Relaxed structures from a DFT study of these cases:
- the reaction Si-H* + aniline → Si-NHPh* + H2 on Si(100)-(2×1), with one H on each dimer atom
- the reaction aniline → NHPh* + H* (by N-H scission, opening one of the surface's Si-Si bonds) on Si(100)-(2×1), with one H on each dimer atom
- aniline adsorbed on Si(100)-(2×1), with one H on each dimer atom

They can include metastable forms and reference structures, such as a clean host or a free molecule. Learned potentials proposed many of the starting structures, and made any amorphous part.

A slab (C6H31NSi56), relaxed in r2SCAN+rVV10 with the first 32 atoms held:
94
Lattice="10.8715 0 0 0 10.8715 0 0 0 30" pbc="T T F"
H 0.806 0.806 6.006
H 6.239 0.804 6
H 1.912 1.912 6.006
H 7.35 1.914 6
H 3.524 3.524 6.006
H 8.957 3.522 6
H 4.63 4.63 6.006
H 10.068 4.632 6
H 0.804 6.239 6
H 6.242 6.242 6.006
H 7.348 7.348 6.006
H 1.914 7.35 6
H 3.522 8.957 6
H 8.959 8.959 6.006
H 4.632 10.068 6
H 10.066 10.066 6.006
Si 0 0 6.928
Si 5.436 0 6.928
Si 2.718 2.718 6.928
Si 8.154 2.718 6.928
Si 0 5.436 6.928
Si 5.436 5.436 6.928
Si 2.718 8.154 6.928
Si 8.154 8.154 6.928
Si 4.077 1.359 8.287
Si 9.513 1.359 8.287
Si 1.359 4.077 8.287
Si 6.795 4.077 8.287
Si 4.077 6.795 8.287
Si 9.513 6.795 8.287
Si 1.359 9.513 8.287
Si 6.795 9.513 8.287
Si 8.133 0.023 9.644
Si 5.46 2.696 9.644
Si 10.849 2.74 9.643
Si 8.176 5.413 9.643
Si 2.695 5.461 9.643
Si 0.025 8.131 9.645
Si 5.41 8.177 9.642
Si 2.74 10.848 9.644
Si 1.357 1.356 10.919
Si 4.078 4.081 10.918
Si 6.79 6.795 10.914
Si 9.516 9.514 10.92
Si 6.797 1.358 11.083
Si 9.515 4.077 11.081
Si 1.363 6.797 11.087
Si 4.073 9.509 11.085
Si 2.717 2.72 12.227
Si 5.435 5.439 12.238
Si 8.15 8.153 12.224
Si 0.008 10.866 12.245
Si 8.159 2.717 12.482
Si 0.001 5.437 12.481
Si 2.716 8.155 12.498
Si 5.435 10.868 12.478
Si 9.59 1.281 13.727
Si 4 1.433 13.711
Si 1.434 4 13.723
Si 6.726 4.153 13.721
Si 4.155 6.722 13.739
Si 9.436 6.876 13.711
Si 6.873 9.438 13.72
Si 1.28 9.58 13.751
Si 2.215 0.514 14.94
Si 0.509 2.212 14.945
Si 4.938 3.214 14.931
Si 3.237 4.913 14.933
Si 7.66 5.94 14.939
Si 5.96 7.643 14.941
Si 10.347 8.655 14.95
Si 8.658 10.364 14.943
H 2.625 0.179 16.335
H 0.137 2.591 16.342
H 5.308 2.837 16.329
H 2.873 5.255 16.341
H 8.039 5.567 16.335
H 5.614 8.021 16.346
H 10.671 8.248 16.338
H 8.271 10.742 16.335
H 3.417 7.309 17.387
N 2.901 8.174 17.387
H 3.493 8.977 17.521
H 1.47 6.034 18.016
C 1.709 8.17 18.097
C 1.024 6.972 18.329
H 1.648 10.305 18.353
C 1.122 9.371 18.515
C 10.645 6.981 18.928
H 10.129 6.041 19.09
C 10.741 9.368 19.111
C 10.051 8.179 19.315
H 10.302 10.31 19.42
H 9.073 8.182 19.778

A slab (C6H31NSi56), relaxed in r2SCAN+rVV10 with the first 32 atoms held:
94
Lattice="10.8715 0 0 0 10.8715 0 0 0 30" pbc="T T F"
H 0.806 0.806 6.006
H 6.239 0.804 6
H 1.912 1.912 6.006
H 7.35 1.914 6
H 3.524 3.524 6.006
H 8.957 3.522 6
H 4.63 4.63 6.006
H 10.068 4.632 6
H 0.804 6.239 6
H 6.242 6.242 6.006
H 7.348 7.348 6.006
H 1.914 7.35 6
H 3.522 8.957 6
H 8.959 8.959 6.006
H 4.632 10.068 6
H 10.066 10.066 6.006
Si 0 0 6.928
Si 5.436 0 6.928
Si 2.718 2.718 6.928
Si 8.154 2.718 6.928
Si 0 5.436 6.928
Si 5.436 5.436 6.928
Si 2.718 8.154 6.928
Si 8.154 8.154 6.928
Si 4.077 1.359 8.287
Si 9.513 1.359 8.287
Si 1.359 4.077 8.287
Si 6.795 4.077 8.287
Si 4.077 6.795 8.287
Si 9.513 6.795 8.287
Si 1.359 9.513 8.287
Si 6.795 9.513 8.287
Si 8.13 0.023 9.645
Si 5.457 2.695 9.644
Si 10.849 2.741 9.644
Si 8.179 5.413 9.642
Si 2.694 5.459 9.645
Si 0.023 8.13 9.643
Si 5.413 8.178 9.644
Si 2.741 10.849 9.643
Si 1.361 1.361 10.918
Si 4.075 4.076 10.92
Si 6.798 6.794 10.915
Si 9.512 9.51 10.917
Si 6.792 1.359 11.084
Si 9.515 4.079 11.084
Si 1.358 6.795 11.086
Si 4.076 9.514 11.083
Si 2.715 2.721 12.24
Si 5.439 5.436 12.227
Si 8.152 8.153 12.235
Si 0.002 10.869 12.229
Si 5.432 0.002 12.486
Si 8.152 2.721 12.481
Si 0.002 5.435 12.49
Si 2.72 8.153 12.484
Si 9.588 1.282 13.713
Si 4 1.439 13.731
Si 1.441 4.009 13.739
Si 6.715 4.151 13.723
Si 4.155 6.714 13.716
Si 9.434 6.868 13.73
Si 6.867 9.435 13.725
Si 1.286 9.591 13.725
Si 2.21 0.509 14.949
Si 0.503 2.209 14.934
Si 7.636 5.944 14.943
Si 5.934 7.648 14.945
Si 10.358 8.671 14.933
Si 8.655 10.372 14.937
Si 4.929 3.228 14.95
Si 3.236 4.936 14.952
H 2.579 0.132 16.346
H 0.094 2.563 16.327
H 5.315 2.848 16.341
H 2.882 5.344 16.335
H 8.002 5.565 16.341
H 5.556 8.022 16.34
H 10.729 8.31 16.335
H 8.286 10.749 16.334
H 10.334 6.261 17.23
H 10.249 4.587 17.318
N 10.589 5.434 17.747
C 1.019 5.394 18.22
H 1.284 7.528 18.179
H 1.066 3.253 18.422
C 1.743 6.576 18.42
C 1.622 4.174 18.552
C 3.04 6.53 18.91
C 2.92 4.141 19.038
H 3.584 7.457 19.051
C 3.646 5.315 19.217
H 3.37 3.186 19.284
H 4.658 5.285 19.6

A slab (C6H31NSi56), relaxed in r2SCAN+rVV10 with the first 32 atoms held:
94
Lattice="10.8715 0 0 0 10.8715 0 0 0 30" pbc="T T F"
H 0.806 0.806 6.006
H 6.239 0.804 6
H 1.912 1.912 6.006
H 7.35 1.914 6
H 3.524 3.524 6.006
H 8.957 3.522 6
H 4.63 4.63 6.006
H 10.068 4.632 6
H 0.804 6.239 6
H 6.242 6.242 6.006
H 7.348 7.348 6.006
H 1.914 7.35 6
H 3.522 8.957 6
H 8.959 8.959 6.006
H 4.632 10.068 6
H 10.066 10.066 6.006
Si 0 0 6.928
Si 5.436 0 6.928
Si 2.718 2.718 6.928
Si 8.154 2.718 6.928
Si 0 5.436 6.928
Si 5.436 5.436 6.928
Si 2.718 8.154 6.928
Si 8.154 8.154 6.928
Si 4.077 1.359 8.287
Si 9.513 1.359 8.287
Si 1.359 4.077 8.287
Si 6.795 4.077 8.287
Si 4.077 6.795 8.287
Si 9.513 6.795 8.287
Si 1.359 9.513 8.287
Si 6.795 9.513 8.287
Si 8.132 0.023 9.644
Si 5.46 2.695 9.645
Si 10.848 2.741 9.643
Si 8.177 5.412 9.644
Si 2.695 5.46 9.643
Si 0.024 8.131 9.645
Si 5.411 8.178 9.642
Si 2.741 10.849 9.644
Si 1.358 1.359 10.918
Si 4.077 4.079 10.918
Si 6.792 6.795 10.913
Si 9.514 9.514 10.919
Si 6.797 1.359 11.085
Si 9.514 4.075 11.083
Si 1.36 6.794 11.085
Si 4.076 9.512 11.084
Si 0.003 -0.001 12.238
Si 2.716 2.72 12.231
Si 5.438 5.436 12.235
Si 8.15 8.153 12.226
Si 8.158 2.716 12.487
Si -0.001 5.435 12.483
Si 2.718 8.155 12.488
Si 5.438 10.87 12.482
Si 9.59 1.278 13.731
Si 4.002 1.436 13.717
Si 1.432 3.999 13.727
Si 6.723 4.155 13.726
Si 4.156 6.722 13.728
Si 9.434 6.874 13.713
Si 6.876 9.439 13.724
Si 1.278 9.581 13.733
Si 2.215 0.506 14.936
Si 0.509 2.208 14.95
Si 4.934 3.221 14.939
Si 3.232 4.922 14.935
Si 7.656 5.942 14.944
Si 5.954 7.645 14.942
Si 10.359 8.65 14.946
Si 8.665 10.358 14.95
H 2.619 0.146 16.329
H 0.139 2.584 16.347
H 5.305 2.844 16.336
H 2.862 5.29 16.337
H 8.035 5.568 16.339
H 5.585 8.024 16.341
H 10.725 8.234 16.32
H 8.279 10.738 16.342
H 3.312 7.366 17.406
H 3.348 9.041 17.493
N 2.997 8.188 17.897
H 1.453 6.058 18.212
C 1.661 8.198 18.265
C 0.952 6.999 18.412
C 1.004 9.403 18.546
H 1.547 10.338 18.457
C 10.492 7.012 18.799
H 9.962 6.072 18.899
C 10.544 9.404 18.932
C 9.836 8.212 19.055
H 10.054 10.348 19.139
H 8.796 8.218 19.356

A slab (C6H31NSi56), relaxed in r2SCAN+rVV10 with the first 32 atoms held:
94
Lattice="10.8715 0 0 0 10.8715 0 0 0 30" pbc="T T F"
H 0.806 0.806 6.006
H 6.239 0.804 6
H 1.912 1.912 6.006
H 7.35 1.914 6
H 3.524 3.524 6.006
H 8.957 3.522 6
H 4.63 4.63 6.006
H 10.068 4.632 6
H 0.804 6.239 6
H 6.242 6.242 6.006
H 7.348 7.348 6.006
H 1.914 7.35 6
H 3.522 8.957 6
H 8.959 8.959 6.006
H 4.632 10.068 6
H 10.066 10.066 6.006
Si 0 0 6.928
Si 5.436 0 6.928
Si 2.718 2.718 6.928
Si 8.154 2.718 6.928
Si 0 5.436 6.928
Si 5.436 5.436 6.928
Si 2.718 8.154 6.928
Si 8.154 8.154 6.928
Si 4.077 1.359 8.287
Si 9.513 1.359 8.287
Si 1.359 4.077 8.287
Si 6.795 4.077 8.287
Si 4.077 6.795 8.287
Si 9.513 6.795 8.287
Si 1.359 9.513 8.287
Si 6.795 9.513 8.287
Si 8.131 0.023 9.644
Si 5.457 2.696 9.644
Si 10.849 2.742 9.644
Si 8.18 5.413 9.642
Si 2.694 5.459 9.645
Si 0.024 8.129 9.644
Si 5.413 8.177 9.643
Si 2.74 10.85 9.643
Si 1.361 1.363 10.919
Si 4.073 4.075 10.921
Si 6.799 6.795 10.914
Si 9.512 9.509 10.917
Si 6.793 1.36 11.083
Si 9.517 4.081 11.085
Si 1.356 6.793 11.087
Si 4.075 9.513 11.082
Si 2.711 2.725 12.244
Si 5.44 5.436 12.225
Si 8.155 8.15 12.237
Si 0.002 10.869 12.226
Si 5.431 0.002 12.482
Si 8.155 2.722 12.478
Si 0.003 5.435 12.498
Si 2.718 8.152 12.482
Si 9.59 1.284 13.71
Si 4 1.437 13.727
Si 6.717 4.151 13.72
Si 4.154 6.714 13.714
Si 9.436 6.868 13.738
Si 6.865 9.437 13.721
Si 1.285 9.59 13.722
Si 1.439 4.01 13.751
Si 2.21 0.506 14.945
Si 0.503 2.204 14.938
Si 4.933 3.224 14.944
Si 7.632 5.947 14.94
Si 5.932 7.651 14.94
Si 10.354 8.678 14.933
Si 8.652 10.376 14.93
Si 3.242 4.934 14.952
H 2.582 0.127 16.342
H 0.092 2.538 16.333
H 5.319 2.845 16.336
H 2.918 5.337 16.343
H 7.98 5.569 16.345
H 5.554 8.024 16.336
H 10.719 8.337 16.34
H 8.282 10.754 16.328
N 10.723 5.423 17.341
H 10.211 6.292 17.329
H 10.119 4.625 17.455
H 1.274 7.551 18.032
C 1.014 5.417 18.101
H 1.049 3.281 18.353
C 1.698 6.61 18.364
C 1.573 4.212 18.54
C 2.921 6.588 19.018
C 2.798 4.202 19.19
H 3.436 7.523 19.204
C 3.487 5.386 19.429
H 3.216 3.256 19.515
H 4.443 5.374 19.937

A slab (C6H31NSi56), relaxed in r2SCAN+rVV10 with the first 32 atoms held:
94
Lattice="10.8715 0 0 0 10.8715 0 0 0 30" pbc="T T F"
H 0.806 0.806 6.006
H 6.239 0.804 6
H 1.912 1.912 6.006
H 7.35 1.914 6
H 3.524 3.524 6.006
H 8.957 3.522 6
H 4.63 4.63 6.006
H 10.068 4.632 6
H 0.804 6.239 6
H 6.242 6.242 6.006
H 7.348 7.348 6.006
H 1.914 7.35 6
H 3.522 8.957 6
H 8.959 8.959 6.006
H 4.632 10.068 6
H 10.066 10.066 6.006
Si 0 0 6.928
Si 5.436 0 6.928
Si 2.718 2.718 6.928
Si 8.154 2.718 6.928
Si 0 5.436 6.928
Si 5.436 5.436 6.928
Si 2.718 8.154 6.928
Si 8.154 8.154 6.928
Si 4.077 1.359 8.287
Si 9.513 1.359 8.287
Si 1.359 4.077 8.287
Si 6.795 4.077 8.287
Si 4.077 6.795 8.287
Si 9.513 6.795 8.287
Si 1.359 9.513 8.287
Si 6.795 9.513 8.287
Si 8.131 0.025 9.644
Si 5.459 2.697 9.644
Si 10.846 2.742 9.642
Si 8.176 5.413 9.644
Si 2.696 5.46 9.644
Si 0.025 8.13 9.644
Si 5.413 8.176 9.643
Si 2.741 10.847 9.644
Si 1.355 1.358 10.913
Si 4.079 4.08 10.92
Si 6.793 6.794 10.919
Si 9.514 9.514 10.916
Si 6.796 1.362 11.084
Si 9.513 4.077 11.085
Si 1.361 6.795 11.086
Si 4.077 9.508 11.084
Si 0.001 0.001 12.234
Si 2.713 2.717 12.224
Si 5.438 5.437 12.242
Si 8.155 8.155 12.228
Si 5.435 -0.001 12.477
Si 8.154 2.721 12.489
Si 0.002 5.435 12.486
Si 2.72 8.15 12.492
Si 9.591 1.284 13.728
Si 3.998 1.435 13.707
Si 1.442 4 13.724
Si 6.716 4.15 13.735
Si 4.153 6.713 13.742
Si 9.435 6.872 13.721
Si 6.872 9.438 13.718
Si 1.284 9.59 13.728
Si 2.218 0.509 14.942
Si 0.513 2.211 14.943
Si 4.932 3.201 14.945
Si 7.647 5.948 14.945
Si 5.947 7.654 14.947
Si 10.361 8.662 14.941
Si 8.658 10.366 14.941
Si 3.234 4.912 14.955
H 2.603 0.135 16.336
H 0.137 2.589 16.34
H 5.324 2.748 16.304
H 2.812 5.293 16.335
H 8.056 5.586 16.336
H 5.585 8.075 16.334
H 10.736 8.282 16.337
H 8.276 10.74 16.337
N 5.379 5.635 17.952
H 6.236 6.153 18.069
H 4.562 6.187 18.159
H 7.518 4.13 18.366
C 5.379 4.338 18.448
C 6.579 3.631 18.577
H 3.239 4.223 18.639
C 4.176 3.683 18.727
C 6.567 2.291 18.935
H 7.507 1.757 19.016
C 4.176 2.342 19.083
C 5.368 1.632 19.181
H 3.232 1.847 19.283
H 5.362 0.584 19.453

A slab (C6H31NSi56), relaxed in r2SCAN+rVV10 with the first 32 atoms held:
94
Lattice="10.8715 0 0 0 10.8715 0 0 0 30" pbc="T T F"
H 0.806 0.806 6.006
H 6.239 0.804 6
H 1.912 1.912 6.006
H 7.35 1.914 6
H 3.524 3.524 6.006
H 8.957 3.522 6
H 4.63 4.63 6.006
H 10.068 4.632 6
H 0.804 6.239 6
H 6.242 6.242 6.006
H 7.348 7.348 6.006
H 1.914 7.35 6
H 3.522 8.957 6
H 8.959 8.959 6.006
H 4.632 10.068 6
H 10.066 10.066 6.006
Si 0 0 6.928
Si 5.436 0 6.928
Si 2.718 2.718 6.928
Si 8.154 2.718 6.928
Si 0 5.436 6.928
Si 5.436 5.436 6.928
Si 2.718 8.154 6.928
Si 8.154 8.154 6.928
Si 4.077 1.359 8.287
Si 9.513 1.359 8.287
Si 1.359 4.077 8.287
Si 6.795 4.077 8.287
Si 4.077 6.795 8.287
Si 9.513 6.795 8.287
Si 1.359 9.513 8.287
Si 6.795 9.513 8.287
Si 8.13 0.024 9.645
Si 5.458 2.695 9.644
Si 10.849 2.741 9.644
Si 8.179 5.412 9.642
Si 2.695 5.459 9.644
Si 0.023 8.13 9.644
Si 5.413 8.178 9.644
Si 2.741 10.849 9.643
Si 1.361 1.36 10.918
Si 4.076 4.077 10.919
Si 6.798 6.795 10.914
Si 9.513 9.512 10.918
Si 6.793 1.36 11.085
Si 9.513 4.078 11.084
Si 1.358 6.796 11.085
Si 4.076 9.515 11.083
Si 0.002 -0.001 12.232
Si 2.715 2.719 12.237
Si 5.44 5.437 12.227
Si 8.152 8.154 12.234
Si 5.432 0.002 12.487
Si 8.152 2.72 12.483
Si 0.001 5.435 12.487
Si 2.719 8.155 12.484
Si 9.589 1.283 13.719
Si 4 1.44 13.73
Si 1.44 4.008 13.731
Si 6.714 4.151 13.724
Si 4.156 6.717 13.715
Si 9.434 6.868 13.728
Si 6.867 9.435 13.725
Si 1.286 9.592 13.728
Si 2.21 0.511 14.95
Si 0.505 2.213 14.938
Si 4.924 3.232 14.95
Si 3.23 4.939 14.944
Si 7.637 5.945 14.942
Si 5.935 7.648 14.945
Si 10.358 8.667 14.935
Si 8.656 10.369 14.939
H 2.582 0.135 16.347
H 0.104 2.577 16.331
H 5.308 2.853 16.342
H 2.859 5.349 16.319
H 8.007 5.566 16.341
H 5.56 8.024 16.34
H 10.728 8.3 16.336
H 8.285 10.745 16.337
H 10.282 6.267 17.437
H 10.242 4.595 17.547
N 10.602 5.452 17.935
H 1.284 7.581 18.207
C 1.072 5.442 18.281
C 1.786 6.64 18.405
H 1.186 3.303 18.486
C 1.731 4.238 18.561
C 3.124 6.626 18.771
C 3.069 4.237 18.928
H 3.659 7.565 18.854
C 3.781 5.427 19.028
H 3.56 3.293 19.133
H 4.825 5.422 19.313

A slab (C6H31NSi56), relaxed in r2SCAN+rVV10 with the first 32 atoms held:
94
Lattice="10.8715 0 0 0 10.8715 0 0 0 30" pbc="T T F"
H 0.806 0.806 6.006
H 6.239 0.804 6
H 1.912 1.912 6.006
H 7.35 1.914 6
H 3.524 3.524 6.006
H 8.957 3.522 6
H 4.63 4.63 6.006
H 10.068 4.632 6
H 0.804 6.239 6
H 6.242 6.242 6.006
H 7.348 7.348 6.006
H 1.914 7.35 6
H 3.522 8.957 6
H 8.959 8.959 6.006
H 4.632 10.068 6
H 10.066 10.066 6.006
Si 0 0 6.928
Si 5.436 0 6.928
Si 2.718 2.718 6.928
Si 8.154 2.718 6.928
Si 0 5.436 6.928
Si 5.436 5.436 6.928
Si 2.718 8.154 6.928
Si 8.154 8.154 6.928
Si 4.077 1.359 8.287
Si 9.513 1.359 8.287
Si 1.359 4.077 8.287
Si 6.795 4.077 8.287
Si 4.077 6.795 8.287
Si 9.513 6.795 8.287
Si 1.359 9.513 8.287
Si 6.795 9.513 8.287
Si 8.137 0.005 9.643
Si 5.451 2.716 9.644
Si 10.85 2.74 9.641
Si 8.178 5.411 9.647
Si 2.714 5.452 9.643
Si 0.003 8.14 9.642
Si 5.411 8.179 9.647
Si 2.744 10.846 9.643
Si 1.361 1.357 10.913
Si 6.792 6.793 10.921
Si 6.793 1.359 11.037
Si 4.104 4.108 10.963
Si 1.357 6.797 11.034
Si 9.486 9.488 10.962
Si 9.516 4.073 11.083
Si 4.076 9.512 11.09
Si 2.726 2.72 12.226
Si 10.868 10.869 12.231
Si 5.468 5.486 12.31
Si 8.116 8.109 12.3
Si 8.143 2.687 12.449
Si 0.037 5.441 12.445
Si 5.451 0.028 12.455
Si 2.686 8.137 12.451
Si 9.589 1.285 13.716
Si 4.007 1.44 13.716
Si 1.449 4.005 13.709
Si 6.742 4.107 13.726
Si 9.492 6.843 13.724
Si 6.864 9.482 13.74
Si 1.286 9.59 13.714
Si 4.104 6.753 13.753
Si 2.206 0.519 14.925
Si 0.509 2.222 14.924
Si 10.379 8.66 14.946
Si 4.928 3.223 14.952
Si 3.218 4.925 14.965
Si 8.247 5.345 15.031
Si 5.222 8.404 15.022
Si 8.677 10.373 14.956
H 4.183 9.467 15.154
H 9.204 4.39 15.665
H 7.557 6.03 16.158
H 2.563 0.159 16.33
H 0.141 2.59 16.323
H 5.3 2.833 16.345
H 10.761 8.29 16.343
H 2.798 5.231 16.359
H 8.313 10.752 16.354
N 5.684 7.95 16.639
H 6.628 7.611 16.763
H 3.147 8.661 17.018
C 4.77 7.331 17.505
C 3.452 7.795 17.594
H 6.171 5.867 18.226
C 5.152 6.235 18.287
C 2.542 7.162 18.428
H 1.527 7.536 18.482
C 4.235 5.613 19.12
C 2.922 6.064 19.192
H 4.549 4.76 19.711
H 2.206 5.571 19.838

A slab (C6H29NSi56), relaxed in r2SCAN+rVV10 with the first 32 atoms held:
92
Lattice="10.8715 0 0 0 10.8715 0 0 0 30" pbc="T T F"
H 0.806 0.806 6.006
H 6.239 0.804 6
H 1.912 1.912 6.006
H 7.35 1.914 6
H 3.524 3.524 6.006
H 8.957 3.522 6
H 4.63 4.63 6.006
H 10.068 4.632 6
H 0.804 6.239 6
H 6.242 6.242 6.006
H 7.348 7.348 6.006
H 1.914 7.35 6
H 3.522 8.957 6
H 8.959 8.959 6.006
H 4.632 10.068 6
H 10.066 10.066 6.006
Si 0 0 6.928
Si 5.436 0 6.928
Si 2.718 2.718 6.928
Si 8.154 2.718 6.928
Si 0 5.436 6.928
Si 5.436 5.436 6.928
Si 2.718 8.154 6.928
Si 8.154 8.154 6.928
Si 4.077 1.359 8.287
Si 9.513 1.359 8.287
Si 1.359 4.077 8.287
Si 6.795 4.077 8.287
Si 4.077 6.795 8.287
Si 9.513 6.795 8.287
Si 1.359 9.513 8.287
Si 6.795 9.513 8.287
Si 8.133 0.026 9.643
Si 5.458 2.698 9.643
Si 10.851 2.733 9.646
Si 8.176 5.412 9.643
Si 2.695 5.464 9.643
Si 0.027 8.132 9.643
Si 5.409 8.177 9.644
Si 2.74 10.846 9.645
Si 1.356 1.346 10.927
Si 4.077 4.082 10.916
Si 6.79 6.794 10.915
Si 9.519 9.516 10.915
Si 6.794 1.362 11.081
Si 9.515 4.074 11.077
Si 1.364 6.801 11.087
Si 4.07 9.509 11.088
Si 2.715 2.721 12.223
Si 5.431 5.442 12.241
Si 8.154 8.158 12.215
Si 0 10.857 12.26
Si 5.431 0.003 12.475
Si 8.154 2.721 12.481
Si 0.002 5.436 12.469
Si 2.717 8.155 12.508
Si 9.584 1.289 13.729
Si 4.006 1.448 13.711
Si 1.437 4.008 13.712
Si 6.723 4.157 13.724
Si 4.15 6.716 13.749
Si 9.452 6.886 13.695
Si 6.872 9.443 13.704
Si 1.293 9.588 13.78
Si 2.216 0.549 14.945
Si 0.499 2.233 14.939
Si 4.932 3.229 14.939
Si 7.668 5.954 14.919
Si 5.963 7.652 14.929
Si 8.648 10.369 14.933
Si 3.218 4.919 14.954
Si 10.354 8.661 14.981
H 2.612 0.221 16.346
H 0.129 2.616 16.335
H 5.308 2.837 16.33
H 8.049 5.591 16.321
H 5.641 8.051 16.33
H 8.261 10.726 16.332
H 2.826 5.245 16.352
H 2.258 8.91 16.569
N 10.553 8.194 16.656
H 9.667 7.922 17.067
C 2.055 8.062 17.211
C 0.748 7.58 17.326
H 4.074 7.916 17.89
C 3.075 7.507 17.971
C 0.504 6.504 18.189
H 10.368 6.108 18.27
C 2.825 6.453 18.842
C 1.532 5.951 18.938
H 3.626 6.027 19.433
H 1.318 5.121 19.602

A slab (C6H29NSi56), relaxed in r2SCAN+rVV10 with the first 32 atoms held:
92
Lattice="10.8715 0 0 0 10.8715 0 0 0 30" pbc="T T F"
H 0.806 0.806 6.006
H 6.239 0.804 6
H 1.912 1.912 6.006
H 7.35 1.914 6
H 3.524 3.524 6.006
H 8.957 3.522 6
H 4.63 4.63 6.006
H 10.068 4.632 6
H 0.804 6.239 6
H 6.242 6.242 6.006
H 7.348 7.348 6.006
H 1.914 7.35 6
H 3.522 8.957 6
H 8.959 8.959 6.006
H 4.632 10.068 6
H 10.066 10.066 6.006
Si 0 0 6.928
Si 5.436 0 6.928
Si 2.718 2.718 6.928
Si 8.154 2.718 6.928
Si 0 5.436 6.928
Si 5.436 5.436 6.928
Si 2.718 8.154 6.928
Si 8.154 8.154 6.928
Si 4.077 1.359 8.287
Si 9.513 1.359 8.287
Si 1.359 4.077 8.287
Si 6.795 4.077 8.287
Si 4.077 6.795 8.287
Si 9.513 6.795 8.287
Si 1.359 9.513 8.287
Si 6.795 9.513 8.287
Si 8.132 0.024 9.643
Si 5.46 2.695 9.644
Si 10.849 2.74 9.643
Si 8.178 5.411 9.644
Si 2.694 5.461 9.642
Si 0.024 8.13 9.645
Si 5.413 8.177 9.643
Si 2.74 10.848 9.644
Si 1.356 1.358 10.918
Si 4.077 4.081 10.914
Si 6.795 6.794 10.917
Si 9.515 9.516 10.918
Si 6.799 1.36 11.084
Si 9.512 4.073 11.085
Si 1.36 6.795 11.086
Si 4.076 9.511 11.081
Si 0 0 12.24
Si 2.717 2.722 12.224
Si 5.434 5.437 12.234
Si 8.151 8.159 12.229
Si 5.434 0.002 12.476
Si 8.157 2.716 12.493
Si 0 5.431 12.483
Si 2.715 8.158 12.486
Si 9.591 1.279 13.74
Si 3.998 1.437 13.708
Si 1.431 3.99 13.725
Si 6.717 4.154 13.726
Si 4.15 6.721 13.727
Si 9.43 6.867 13.716
Si 6.863 9.436 13.718
Si 1.281 9.59 13.731
Si 2.236 0.497 14.948
Si 4.928 3.218 14.937
Si 3.225 4.922 14.935
Si 7.642 5.946 14.945
Si 5.939 7.649 14.946
Si 8.65 10.354 14.941
Si 0.523 2.194 14.956
Si 10.361 8.639 14.955
H 2.685 0.14 16.321
H 0.147 2.586 16.348
H 5.298 2.84 16.334
H 2.843 5.29 16.334
H 8.024 5.567 16.338
H 5.562 8.03 16.34
H 8.238 10.733 16.326
N 10.843 8.058 16.537
H 0.239 7.082 16.554
C 0.736 8.836 17.423
H 10.204 10.463 17.46
H 2.31 7.385 17.622
C 0.293 10.104 17.811
C 1.953 8.364 17.926
C 1.058 0.011 18.667
C 2.707 9.146 18.788
H 0.697 0.992 18.956
H 3.651 8.766 19.162
C 2.27 10.414 19.158
H 2.865 0.152 19.826
